Relaxed point defects in Ca2BiI (C2/m)

Each is one defect in a periodic cell, named by the atoms that it adds and removes. Nearby atoms may have rearranged, and its site needn't be the most stable one. Unless it was free, the lattice is the bulk crystal's, which may come from another functional.

One interstitial H atom (Bi12Ca24HI12, charge +1), loosely relaxed in r2SCAN+rVV10:
49
Lattice="-6.9249 -6.8248 7.4762 -6.9249 6.8248 7.4762 -9.2691 -6.8248 -7.5022" pbc="T T T"
Bi -10.653 -4.43 -3.789
Ca -9.687 -6.847 -2.04
Ca -13.204 -4.537 -1.988
Ca -9.176 -2.278 -2.012
Ca -13.246 -9.043 -1.924
I -8.024 -4.693 -0.06
I -16.141 -8.988 -0.022
Bi -12.082 -6.815 -0.029
I -16.137 -4.714 -0.045
I -4.004 -2.163 -0.035
I -12.051 -2.137 -0.045
Bi -16.15 -0.078 0.006
Ca -6.847 -2.121 1.654
Ca -15.004 -11.404 1.922
Ca -10.985 -9.136 1.906
Ca -10.924 -4.57 1.9
Ca -15.053 -2.332 1.938
Ca -14.504 -6.83 1.96
Ca -10.414 -0.065 1.96
Ca -2.4 -0.012 1.999
I -17.512 -6.83 3.628
Bi -13.532 -9.258 3.702
I -9.509 -6.867 3.749
Bi -13.479 -4.399 3.695
Bi -5.779 -4.289 3.749
Bi -9.224 -2.521 3.69
Bi -17.663 -2.443 3.698
I -13.479 -0.06 3.672
I -5.417 0.019 3.675
Bi -9.494 2.363 3.708
Ca -12.543 -6.842 5.412
Ca -16.082 -4.521 5.435
Ca -11.914 -2.302 5.438
Ca -20.686 -6.852 5.498
Ca -8.465 -0.01 5.487
Ca -12.059 2.24 5.475
Ca -7.993 4.495 5.504
Ca -8.18 -4.673 5.78
Bi -14.998 -6.75 7.368
I -19.068 -4.706 7.408
I -15.009 -2.145 7.428
I -10.973 -4.704 7.485
Bi -10.934 -0.017 7.458
Ca -13.88 -4.521 9.394
Ca -9.792 -2.272 9.426
Ca -13.424 -0.075 9.37
Ca -9.855 2.25 9.417
Bi -12.36 -2.381 11.192
H -10.994 1.641 11.399
